Relaxed structures: amorphous Ti52La28Al20 oxide

A learned potential made each cell by melting and quenching, and DFT then relaxed it at 0 K.

A cell of the glass, with its volume free (Al8La10O65Ti19), relaxed in r2SCAN+rVV10:
102
Lattice="10.8707 0 0 0 10.8707 0 0 0 10.8707" pbc="T T T"
O 5.012 8.297 0
La 7.72 8.093 0.133
O 5.658 1.016 0.193
La 2.116 7.998 0.179
Ti 10.427 5.492 0.26
Al 1.729 0.634 0.405
O 3.85 2.749 0.395
Ti 10.38 2.691 0.399
O 0.892 4.033 0.439
O 6.401 6.037 0.38
O 6.789 3.402 0.629
Al 4.77 6.664 0.716
O 8.806 1.294 1.049
O 0.915 10.054 0.974
Ti 9.991 10.256 1.279
O 7.18 9.976 1.405
Ti 5.325 2.519 1.575
O 8.991 5.494 1.622
O 0.671 6.469 1.623
Ti 7.191 4.869 1.739
O 1.654 1.748 1.763
O 9.625 8.574 1.765
La 2.759 4.396 2.106
O 3.733 7.02 2.102
O 5.221 4.341 2.233
O 10.175 2.851 2.283
O 6.535 1.396 2.57
O 10.178 0.354 2.966
Ti 8.425 1.703 2.958
Ti 10.762 7.509 3.046
Ti 6.415 10.297 2.987
Ti 0.685 1.705 3.244
O 4.161 2.323 3.215
O 7.719 3.493 3.164
O 6.841 6.044 3.165
O 4.526 10.322 3.299
O 6.388 8.558 3.707
O 0.799 8.782 3.704
La 9.703 4.581 3.883
O 7.844 0.112 4.008
Al 3.706 0.826 3.985
O 1.324 3.32 4.026
O 9.143 7.485 4.052
La 4.051 7.951 4.137
O 1.942 0.617 4.2
O 3.398 5.019 4.362
O 0.522 6.247 4.531
O 9.559 2.226 4.645
La 5.746 4.186 4.618
Ti 7.385 7.154 4.594
La 9.538 9.824 4.965
O 7.958 5.434 5.399
Ti 2.535 3.906 5.509
O 5.61 6.529 5.479
O 3.8 0.647 5.791
O 0.065 0.417 6.039
Al 1.914 0.547 6.046
O 7.696 8.471 6.026
O 4.115 3.247 6.136
O 10.566 4.235 6.08
Ti 10.605 2.375 6.204
Ti 0.472 5.977 6.317
O 3.567 7.808 6.412
O 1.648 2.293 6.55
O 6.381 1.838 6.607
O 2.009 5.09 6.852
Ti 4.716 1.635 7.115
Al 8.212 5.39 7.133
O 8.242 0.038 7.214
Ti 5.154 6.871 7.246
O 0.887 7.618 7.188
O 1.916 10.215 7.312
O 9.775 6.161 7.432
Al 2.379 8.56 7.469
Al 7.913 1.933 7.606
O 7.749 3.772 7.622
O 9.719 2.08 7.702
Ti 7.536 9.302 7.67
O 5.656 8.624 7.871
O 6.914 6.272 7.975
O 4.429 5.547 8.195
O 9.085 8.654 8.353
O 4.722 0.287 8.517
La 10.557 10.739 8.506
O 4.347 2.704 8.742
Ti 10.506 7.379 8.799
O 3.277 8.444 8.988
La 2.553 4.444 9.187
O 7.55 1.68 9.321
La 6.268 4.294 9.336
Ti 4.824 9.425 9.345
O 0.583 8.776 9.48
O 6.845 9.854 9.566
O 0.866 6.164 9.724
Al 4.277 1.39 10.01
O 9.373 6.7 10.155
O 0.476 1.41 10.252
O 9.465 3.934 10.423
O 3.15 0.102 10.499
O 9.168 10.233 10.506
Ti 7.425 0.525 10.665
O 3.523 5.673 10.823

A cell of the glass, with its volume free (Al7La11O65Ti19), relaxed in r2SCAN+rVV10:
102
Lattice="10.8907 0 0 0 10.8907 0 0 0 10.8907" pbc="T T T"
Ti 4.775 3.54 0.057
O 4.896 5.334 0.072
O 3.07 7.395 0.082
Ti 2.874 9.413 0.256
O 10.241 1.309 0.359
O 10.228 4.451 0.542
Ti 6.833 5.685 0.612
Ti 6.627 9.166 0.596
O 2.926 0.276 0.86
Al 7.353 1.688 0.868
O 5.646 2.17 0.973
O 4.946 9.469 1.019
Ti 10.337 6.108 1.223
O 1.149 2.946 1.354
Al 10.17 2.858 1.394
O 8.466 6.331 1.395
O 7.168 0.09 1.67
O 8.337 2.848 1.723
O 1.482 5.691 1.66
Ti 2.822 7.018 1.937
O 2.13 8.746 1.929
O 7.755 8.657 2.1
O 6.392 4.741 2.164
La 1.206 0.21 2.596
La 4.786 0.578 2.572
O 4.562 7.02 2.594
O 9.614 0.336 2.943
Ti 1.833 3.721 2.899
O 3.584 4.54 2.933
O 10.37 7.081 2.86
Al 7.658 3.836 3.145
Ti 8.338 7.169 3.18
O 10.422 2.947 3.266
Ti 8.191 10.091 3.321
O 2.464 2.119 3.443
Ti 5.062 5.442 3.522
O 8.822 5.083 3.709
O 6.774 6.91 4.028
O 2.403 7.244 4.02
O 3.374 10.399 4.001
Ti 0.678 7.806 4.069
O 0.622 9.519 4.196
O 7.893 2.39 4.306
O 8.862 8.594 4.291
O 6.476 10.129 4.303
O 1.019 4.734 4.359
Ti 9.757 1.581 4.459
O 6.375 4.26 4.488
O 5.059 1.822 4.622
Al 10.19 4.406 4.645
La 4.556 8.52 4.834
O 0.467 0.977 5.03
O 8.715 0.081 5.242
O 4.657 6.09 5.231
Ti 6.38 2.591 5.439
La 2.925 1.247 5.685
O 10.085 3.017 5.868
O 0.375 7.492 5.865
La 2.463 5.807 6.07
Ti 7.144 10.379 6.073
O 3.319 3.619 6.171
O 9.685 5.425 6.151
La 7.16 5.904 6.166
La 10.712 10.03 6.507
O 6.727 1.107 6.733
O 6.609 8.529 6.829
O 4.596 10.374 6.761
O 5.984 3.667 6.987
O 3.37 7.907 7.067
O 1.896 10.613 7.342
Ti 10.362 6.823 7.362
Ti 10.183 3.85 7.532
Al 3.262 9.563 7.62
O 8.407 10.064 7.591
Ti 4.146 3.596 7.753
O 8.635 7.119 7.967
O 3.554 1.865 8.088
O 8.509 3.846 8.081
O 0.443 5.475 8.053
O 6.273 5.811 8.325
O 0.091 8.34 8.266
O 3.331 5.125 8.395
Ti 7.681 8.655 8.356
O 10.413 0.543 8.585
O 0.503 3.086 8.717
Al 6.904 4.183 8.744
La 5.513 0.655 8.787
La 4.619 7.097 9.201
O 5.527 3.118 9.285
O 3.648 9.705 9.352
La 1.636 1.163 9.543
O 6.501 9.515 9.568
Ti 9.32 0.39 9.954
Al 10.759 8.631 9.973
O 7.668 1.241 10.064
La 1.509 4.812 10.174
O 9.165 9.407 10.191
O 7.408 4.448 10.437
O 3.136 3.107 10.5
O 1.125 9.734 10.507
O 10.858 7.033 10.68
O 6.511 7.424 10.867

A cell of the glass, with its volume free (Al7La9O62Ti19), relaxed in r2SCAN+rVV10:
97
Lattice="10.6944 0 0 0 10.6944 0 0 0 10.6944" pbc="T T T"
Ti 7.938 3.469 0.306
Ti 1.917 1.087 0.379
La 0.266 6.016 0.535
Ti 3.56 7.32 0.471
Al 6.097 9.613 0.545
O 8.793 7.174 0.61
O 1.786 7.92 0.58
Al 3.211 3.851 0.806
O 0.36 3.561 0.97
O 5.178 8.128 0.97
O 4.911 3.5 1.053
O 0.938 0.047 1.447
O 7.373 4.718 1.581
O 7.538 9.206 1.626
O 2.554 2.3 1.712
La 9.193 0.379 1.754
O 7.067 2.192 1.878
O 5.378 10.484 2.04
O 2.326 4.745 2.21
Ti 8.631 7.84 2.352
Ti 6.055 3.97 2.511
Ti 1.031 3.133 2.601
O 3.29 7.45 2.592
O 10.127 6.466 2.822
O 9.861 9.035 2.833
O 4.945 5.496 2.924
La 1.549 9.075 3.018
Ti 6.173 1.003 3.051
O 10.375 1.963 3.123
Ti 3.232 5.739 3.431
La 5.338 8.356 3.367
O 4.927 2.259 3.613
O 7.395 7.122 3.578
O 7.88 0.53 3.761
O 3.264 10.375 4.01
O 0.443 4.257 4.078
Al 3.451 1.427 4.186
O 1.964 2.353 4.209
O 6.809 4.157 4.273
Ti 10.679 5.963 4.492
O 1.698 6.852 4.46
O 5.835 10.293 4.694
Ti 0.119 1.563 4.914
Ti 7.371 5.769 4.902
O 3.333 4.681 4.959
O 0.441 10.51 4.951
Ti 7.47 0.137 5.514
O 9.124 6.132 5.474
O 3.812 8.199 5.574
Ti 1.756 3.914 5.742
O 9.176 1.602 5.759
O 3.852 1.338 5.919
O 6.042 6.27 5.914
Ti 4.144 10.09 6.006
Al 2.236 7.444 6.086
O 8.643 9.56 6.079
O 6.719 1.714 6.223
O 0.746 5.288 6.295
Al 10.383 9.643 6.33
O 0.88 2.406 6.399
La 5.237 3.632 6.372
O 0.722 8.252 6.517
O 7.709 4.164 6.867
Ti 8.248 2.467 7.107
O 5.644 9.883 7.237
O 2.871 3.757 7.286
O 2.887 9.958 7.276
O 2.582 6.667 7.651
La 9.594 5.504 7.845
O 0.028 10.584 7.821
La 2.488 1.481 7.967
La 5.558 7.455 7.96
O 7.911 0.819 8.305
O 5.062 1.715 8.347
O 9.655 2.785 8.285
O 4.721 5.155 8.335
O 7.823 7 8.539
Al 6.262 0.113 8.643
Ti 2.94 5.132 8.607
La 1.587 8.795 8.972
Ti 9.623 0.734 9.081
O 0.945 4.605 9.221
O 10.29 7.432 9.241
O 3.789 7.953 9.528
O 6.806 9.171 9.577
O 0.709 1.649 9.746
O 6.704 3.27 9.741
Ti 8.587 8.115 9.745
Al 10.534 3.267 9.886
O 2.816 0.003 10.036
O 3.261 2.809 9.991
Ti 5.17 2.284 10.074
O 9.42 9.95 10.104
O 9.194 4.559 10.182
O 5.832 0.55 10.384
O 3.135 5.491 10.609
O 9.112 1.986 10.669

A cell of the glass, with its volume free (Al7La11O65Ti19), relaxed in r2SCAN+rVV10:
102
Lattice="11.0385 0 0 0 11.0385 0 0 0 11.0385" pbc="T T T"
La 1.367 1.52 0.091
Ti 5.722 2.012 0.402
O 5.11 6.245 0.482
La 8.709 10.15 0.629
O 4.576 0.797 0.844
O 10.609 3.114 0.819
O 6.129 9.615 0.858
La 7.45 6.261 1.011
O 0.412 5.719 1.07
La 2.982 6.837 1.161
O 9.264 7.944 1.233
O 10.838 10.958 1.166
O 4.832 3.507 1.314
O 1.121 8.421 1.554
Ti 4.413 9.971 1.563
Ti 10.795 7.275 1.823
O 2.044 2.949 1.864
O 7.071 1.982 2.012
O 2.417 10.937 2.139
O 8.703 4.57 2.215
Al 0.878 10.046 2.206
O 4.065 8.497 2.505
Ti 3.59 3.427 2.644
La 0.08 4.023 2.908
O 3.386 5.197 2.952
Al 6.901 0.596 3.06
O 6.947 7.396 3.115
O 8.03 10.262 3.068
Ti 7.753 3.405 3.169
O 5.295 10.945 3.202
O 10.802 6.774 3.542
O 6.345 4.341 3.633
Al 2.535 0.773 3.69
O 3.646 2.111 3.926
O 0.325 9.78 3.854
Al 7.48 8.795 3.973
O 9.448 2.834 4.144
O 0.963 1.429 4.192
La 5.185 6.319 4.248
O 7.385 1.39 4.515
O 3.107 10.446 4.761
La 9.942 0.23 4.931
O 9.101 5.331 4.994
O 2.826 6.822 5.028
Al 9.786 6.922 4.975
Ti 4.895 10.613 4.967
O 1.343 4.088 5.078
O 8.781 8.372 5.12
O 6.194 9.322 5.165
Al 1.235 2.422 5.618
La 1.6 8.687 5.616
Ti 9.383 3.798 5.832
Ti 2.524 5.295 6.004
O 5.217 0.919 6.148
O 4.221 4.783 6.083
Ti 7.001 1.522 6.317
O 7.723 3.307 6.305
O 10.967 6.909 6.315
O 10.671 2.255 6.397
O 5.856 6.975 6.523
O 2.306 1.511 6.648
O 0.19 10.325 6.822
O 8.125 0.232 6.89
La 7.539 8.604 7.414
O 2.867 9.624 7.541
O 9.968 4.369 7.564
O 2.748 6.55 7.576
O 2.168 4.174 7.653
O 8.363 6.437 7.702
Ti 4.656 6.509 7.723
La 4.107 2.645 7.81
Ti 1.915 0.195 7.917
Ti 10.132 6.629 7.968
O 6.526 2.004 8.114
Ti 10.611 2.622 8.316
O 9.938 8.404 8.304
Al 10.622 10.071 8.533
La 7.628 4.316 8.651
O 5.205 5.08 8.735
O 0.266 0.923 8.765
O 4.703 8.009 8.815
O 6.406 10.232 8.916
Ti 7.683 0.729 8.997
O 8.995 2.285 8.962
Ti 1.987 5.4 9.053
O 2.884 0.984 9.169
O 0.25 5.946 9.295
Ti 2.784 8.817 9.336
O 1.167 9.745 9.391
O 9.117 10.586 9.369
O 0.635 3.463 9.601
O 2.298 7.235 9.938
O 4.81 2.717 9.994
O 7.191 7.935 10.055
Ti 5.791 8.992 10.121
O 9.049 5.219 10.373
O 2.946 4.806 10.469
O 7.225 0.998 10.692
Ti 4.936 4.595 10.676
O 6.715 4.225 10.831
Ti 10.631 4.576 10.782
O 3.776 9.297 10.878

A cell of the glass, with its volume free (Al8La10O65Ti19), relaxed in r2SCAN+rVV10:
102
Lattice="10.7825 0 0 0 10.7825 0 0 0 10.7825" pbc="T T T"
Ti 6.214 5.761 0.015
O 1.921 7.083 0.069
O 5.328 7.204 0.423
O 10.444 4.374 0.527
Al 2.788 1.108 0.727
O 1.704 2.549 0.681
Al 8.755 4.142 0.726
O 8.109 5.807 0.881
O 4.437 0.558 1.247
O 0.165 8.707 1.164
La 6.093 2.148 1.256
O 3.445 8.967 1.369
O 6.474 9.232 1.516
O 2.928 4.514 1.668
O 5.916 4.733 1.686
Ti 2.025 7.7 1.729
O 7.954 0.553 2.029
O 8.515 3.372 2.243
Ti 5.047 7.903 2.174
O 2.295 0.499 2.539
O 3.582 6.764 2.527
La 0.727 3.87 2.637
Al 3.884 10.421 2.649
Ti 4.43 4.797 2.716
O 0.893 6.501 2.731
O 8.7 7.745 2.712
O 10.565 1.496 2.815
Ti 7.946 9.593 2.797
Al 8.856 1.789 2.863
Ti 7.999 5.97 2.855
O 4.63 2.999 3.069
O 6.342 7.009 3.26
Ti 0.685 10.715 3.413
O 1.401 8.826 3.458
Ti 10.448 7.701 3.587
O 4.498 9.012 3.588
O 9.78 9.779 3.576
O 9.554 5.663 3.686
O 4.718 0.586 4.02
O 7.109 4.795 4.232
O 7.113 9.767 4.299
O 7.926 1.884 4.392
O 4.527 5.547 4.427
Al 3.997 2.096 4.555
O 2.674 3.419 4.691
O 10.712 3.155 5.024
O 0.884 0.439 5.096
La 2.856 7.807 5.096
Ti 7.013 3.276 5.158
Ti 6.21 6.501 5.228
Ti 5.422 10 5.255
O 10.636 7.492 5.402
O 5.25 2.88 5.626
Ti 3.91 4.512 5.875
O 7.813 6.709 5.911
O 5.498 8.089 5.864
O 3.615 9.858 5.866
Ti 1.327 2.641 6.034
La 9.323 0.849 6.1
O 3.083 1.555 6.136
O 2.528 5.708 6.092
La 9.846 5.305 6.33
O 8.173 3.463 6.529
O 5.494 5.42 6.614
O 6.201 0.001 6.675
Ti 2.205 10.719 6.789
O 1.516 8.976 6.866
O 9.265 9.566 6.991
O 1.043 3.918 7.275
O 0.69 1.331 7.359
Ti 10.56 8.349 7.351
O 3.725 3.994 7.682
La 7.207 8.291 7.797
Ti 2.27 5.465 8
O 0.886 6.603 7.996
La 4.837 1.517 8.073
O 9.3 7.163 8.069
O 3.057 -0.001 8.345
O 6.162 3.48 8.313
O 8.609 1.585 8.377
Al 5.149 5.069 8.374
O 3.751 6.465 8.441
Ti 7.943 3.352 8.536
O 9.448 4.404 8.696
O 6.607 6.06 9.039
O 0.24 8.901 9.181
O 5.429 9.18 9.315
La 0.327 2.649 9.404
La 3.247 8.628 9.496
Al 8.357 0.467 9.747
O 1.833 4.565 9.656
O 8.098 9.487 9.84
La 10.461 6.548 10.121
O 6.652 0.735 10.213
O 4.74 4.696 10.18
O 3.819 2.2 10.269
O 7.709 3.295 10.434
O 9.922 0.718 10.507
Al 6.461 9.75 10.591
Ti 0.196 9.955 10.641
O 1.838 10.659 10.638
Ti 3.101 3.858 10.735

A cell of the glass, with its volume free (Al7La11O65Ti19), relaxed in r2SCAN+rVV10:
102
Lattice="10.7739 0 0 0 10.7739 0 0 0 10.7739" pbc="T T T"
Ti 7.514 5.297 0.036
O 3.085 0.587 0.083
Ti 2.295 2.344 0.069
O 4.077 7.43 0.142
O 10.274 7.934 0.051
O 8.764 9.991 0.147
La 0.635 10.031 0.242
La 0.433 5.874 0.274
O 2.335 4.227 0.358
Ti 3.965 5.377 0.422
O 7.322 3.6 0.543
O 5.836 5.822 0.645
Al 5.767 7.706 0.692
O 5.547 9.527 0.957
La 8.295 1.262 1.194
O 8.811 5.853 1.225
O 9.857 2.982 1.69
O 4.418 4.05 1.752
O 2.619 6.073 1.773
La 8.701 8.193 1.781
O 1.75 8.692 1.834
O 5.016 1.268 1.955
O 1.982 2.334 1.953
O 10.544 0.541 2.138
O 6.131 7.623 2.498
Ti 2.499 4.253 2.674
Ti 0.284 2.13 2.776
Ti 5.247 2.741 2.872
O 0.05 6.817 2.932
Ti 1.954 7.417 2.985
O 7.179 2.649 3.056
La 8.761 4.522 3.102
O 0.777 4.164 3.247
La 5.19 10.041 3.296
O 7.656 0.133 3.409
O 9.59 9.097 3.692
O 3.531 3.172 3.894
O 8.325 6.794 3.945
O 3.4 8.215 4.027
O 6.379 4.994 4.116
Ti 6.493 6.893 4.13
O 2.612 5.658 4.192
O 9.54 2.618 4.283
O 3.117 10.726 4.32
Ti 7.985 1.68 4.535
O 5.214 1.643 4.565
Ti 10.146 7.484 4.571
O 1.247 1.829 4.658
O 1.145 8.016 4.939
O 6.688 8.727 4.853
Ti 3.296 1.658 5.039
Ti 8.385 9.672 4.955
Al 2.419 9.328 5.203
O 9.428 0.446 5.459
Ti 3.351 6.689 5.548
O 5.134 6.756 5.522
O 7.08 2.874 5.729
Al 0.314 0.882 5.818
La 0.868 4.113 5.793
Al 6.334 4.497 5.823
O 10.141 6.096 5.891
O 7.086 0.25 5.99
O 9.291 8.573 6.076
Al 5.878 1.535 6.332
O 1.334 10.304 6.275
O 4.349 0.611 6.599
O 2.832 2.714 6.574
O 3.149 8.401 6.621
O 2.575 5.603 6.817
O 7.219 5.732 6.756
O 5 4.355 6.998
La 5.612 9.031 7.051
Al 8.927 5.719 7.219
O 0.105 1.726 7.348
O 9.591 4.071 7.333
La 0.622 8.02 7.575
La 8.708 0.471 7.865
O 6.424 1.954 7.974
Ti 3.185 3.988 8.011
La 2.591 0.579 8.187
Al 5.646 5.554 8.189
O 5.011 7.205 8.345
O 1.34 4.017 8.369
O 7.506 9.293 8.382
O 9.316 6.935 8.458
O 10.143 9.601 8.717
Ti 10.434 3.264 8.79
O 6.962 4.701 9.069
O 4.609 9.937 9.147
O 3.401 2.569 9.222
O 2.074 9.255 9.155
O 2.037 6.746 9.297
Ti 3.388 7.883 9.263
O 8.705 2.17 9.444
O 4.268 4.971 9.382
Ti 6.975 2.761 9.462
Ti 8.728 8.49 9.46
O 9.838 4.466 9.937
O 0.796 1.803 10.04
O 6.278 1.3 10.44
O 7.345 7.585 10.576
Ti 4.899 0.105 10.676
